Relaxed structures from a DFT study of the aqueous equilibrium [Zr(OH)4(H2O)2] + CH4N2O ⇌ [Zr(CH4N2O)(OH)4(H2O)] + H2O; ligand, in any protonation state: urea

They can include metastable forms and fragments. Learned potentials proposed many of the starting structures.

A dissolved species (1 C, 10 H, 2 N, 6 O and 1 Zr atoms, singlet), relaxed in B3LYP-D4 in a continuum of water:
20
pbc="F F F"
Zr -0.779 1.11 0.371
N 1.661 -2.507 -0.791
C 1.397 -1.318 -0.213
N 2.298 -0.785 0.628
O 0.304 -0.728 -0.463
H 2.536 -2.997 -0.635
H 0.978 -2.907 -1.426
H 2.096 0.152 0.993
H 3.196 -1.227 0.796
O -0.596 1.774 -1.546
O 1.001 1.744 1.15
O -2.622 -0.006 -0.62
O -1.955 2.648 0.978
O -1.28 -0.136 1.894
H -2.653 -0.077 -1.588
H -2.115 3.458 0.475
H -1.531 -1.069 1.907
H -0.547 1.278 -2.374
H 1.5 2.465 0.74
H -2.886 -0.874 -0.277

A dissolved species (1 C, 8 H, 2 N, 5 O and 1 Zr atoms, singlet), relaxed in B3LYP-D4 in a continuum of water:
17
pbc="F F F"
Zr -0.668 0.527 1.385
N 0.091 -1.321 -1.743
C 0.906 -0.312 -1.412
N 1.965 -0.025 -2.19
O 0.694 0.382 -0.368
H 0.237 -1.87 -2.584
H -0.718 -1.48 -1.133
H 2.574 0.743 -1.928
H 2.165 -0.547 -3.038
O -0.911 2.452 0.807
O -1.685 -0.941 0.392
O -1.915 0.612 2.914
O 0.954 -0.008 2.475
H -2.481 -1.331 0.78
H -2.63 0.371 3.512
H 1.826 -0.082 2.061
H -0.406 2.828 0.071

A dissolved species (1 C, 10 H, 2 N, 6 O and 1 Zr atoms, singlet), relaxed in B3LYP-D4 in a continuum of water:
20
pbc="F F F"
Zr -0.016 -0.108 -1.523
N 0.226 1.758 2.567
C 0.342 0.778 1.651
N 0.705 -0.452 2.04
O 0.097 1.032 0.43
H 0.409 1.595 3.552
H -0.072 2.68 2.267
H 0.942 -0.655 3.005
H 0.847 -1.145 1.291
O 1.6 0.966 -2.086
O -1.794 -1.166 -0.388
O -0.153 -1.187 -3.238
O 0.845 -1.698 -0.47
O -1.559 1.123 -2.018
H -2.471 1.182 -1.705
H 2.033 1.621 -1.521
H -1.533 -1.757 0.337
H 1.74 -1.938 -0.751
H 0.328 -2.011 -3.396
H -2.516 -0.617 -0.044

A dissolved species (1 C, 10 H, 2 N, 6 O and 1 Zr atoms, singlet), relaxed in B3LYP-D4 in a continuum of water:
20
pbc="F F F"
Zr 1.401 -0.541 0.151
N -2.956 -0.435 -0.888
C -1.876 -0.187 -0.123
N -1.993 0.589 0.962
O -0.754 -0.69 -0.448
H -2.852 -1.014 -1.715
H -3.874 -0.071 -0.653
H -2.894 0.946 1.263
H 0.336 2.203 -0.045
O 0.589 0.233 1.912
O 1.494 -2.472 0.724
O 1.727 -0.742 -1.863
O 1.05 1.733 -0.505
O 3.296 -0.007 0.601
H 1.115 0.844 2.445
H 1.093 -0.594 -2.578
H 0.909 1.896 -1.451
H 1.632 -3.22 0.127
H -1.153 0.667 1.554
H 3.71 0.863 0.53

A dissolved species with 12 outer waters (1 C, 34 H, 2 N, 18 O and 1 Zr atoms, singlet), relaxed in B3LYP-D4 in a continuum of water:
56
pbc="F F F"
Zr -0.074 0.528 0.614
N 1.911 -3.222 -0.788
C 1.848 -1.929 -0.423
N 2.952 -1.331 0.043
O 0.756 -1.278 -0.552
H 2.751 -3.764 -0.59
H 1.064 -3.696 -1.081
H 2.837 -0.383 0.42
H 3.78 -1.887 0.248
O -0.261 1.198 -1.381
O 1.82 1.111 0.962
O -2.179 -0.402 0.251
O -0.976 2.159 1.376
O -0.154 -0.818 2.168
H -2.592 -0.413 -0.649
H -0.95 3.075 1.016
H -0.583 -1.681 2.052
H 0.122 0.6 -2.041
H 2.228 1.955 0.668
H -2.225 -1.338 0.563
O -1.892 -3.048 0.823
H -1.734 -3.136 -0.147
H -2.65 -3.621 1.016
O 2.841 3.549 0.041
H 3.672 3.446 -0.446
H 2.147 3.661 -0.654
O 4.459 -3.861 0.589
H 5.257 -4.402 0.673
H 4 -3.919 1.464
O -3.625 3.689 -0.726
H -3.274 3.115 -1.446
H -3.753 3.07 0.03
O -3.678 1.923 1.46
H -3.779 1.027 1.1
H -2.689 2.011 1.521
O -1.288 -2.656 -1.876
H -1.984 -2.013 -2.117
H -0.569 -2.101 -1.5
O 2.155 -1.313 3.45
H 2.794 -0.694 3.065
H 1.3 -1.116 2.971
O -2.485 1.972 -2.605
H -2.244 2.337 -3.47
H -1.62 1.738 -2.155
O -1.151 4.669 0.153
H -2.039 4.418 -0.195
H -0.524 4.438 -0.568
O -3.246 -0.597 -2.253
H -4.206 -0.723 -2.277
H -3.082 0.336 -2.541
O 0.708 3.673 -1.665
H 0.767 3.911 -2.601
H 0.372 2.731 -1.634
O 2.949 -3.861 2.871
H 2.672 -2.932 3.089
H 3.343 -4.204 3.686

A dissolved species with 12 outer waters (1 C, 34 H, 2 N, 18 O and 1 Zr atoms, singlet), relaxed in B3LYP-D4 in a continuum of water:
56
pbc="F F F"
Zr -0.067 0.872 -0.134
N 1.615 -3.128 -1.019
C 1.693 -1.809 -0.778
N 2.787 -1.319 -0.183
O 0.74 -1.039 -1.14
H 2.338 -3.756 -0.672
H 0.761 -3.506 -1.415
H 2.785 -0.324 0.049
H 3.493 -1.956 0.186
O -0.11 1.523 -2.127
O 1.871 1.444 0.234
O -2.073 -0.054 -0.664
O -0.989 2.519 0.59
O -0.235 -0.333 1.507
H -2.424 -0.175 -1.587
H -1.702 3.019 0.13
H -0.917 -1.02 1.6
H -0.012 0.869 -2.839
H 2.253 2.028 -0.45
H -2.441 -0.754 -0.068
O -2.366 2.561 -3.059
H -2.184 3.113 -3.834
H -1.471 2.257 -2.722
O -0.248 -0.99 -3.693
H 0.208 -1.558 -4.331
H 0.132 -1.205 -2.811
O 1.748 -0.843 3.276
H 1.008 -0.678 2.633
H 2.413 -0.154 3.045
O 2.185 3.041 -2.196
H 2.787 2.649 -2.846
H 1.346 2.519 -2.277
O 3.941 -3.863 0.735
H 4.81 -4.255 0.904
H 3.53 -3.733 1.627
O -3.884 0.086 2.978
H -4.716 0.448 2.638
H -3.251 0.852 2.982
O -2.064 2.108 3.033
H -1.657 2.278 2.138
H -2.431 2.96 3.311
O 3.41 1.234 2.425
H 4.281 0.94 2.12
H 2.874 1.357 1.594
O -2.778 -1.734 1.306
H -3.258 -1.13 1.933
H -3.31 -2.541 1.241
O -2.864 -0.207 -3.229
H -2.811 0.767 -3.344
H -1.993 -0.539 -3.542
O -3.022 3.883 -0.752
H -3.884 3.564 -0.447
H -2.884 3.448 -1.63
O 2.72 -3.362 3.125
H 1.96 -3.939 3.29
H 2.353 -2.435 3.157
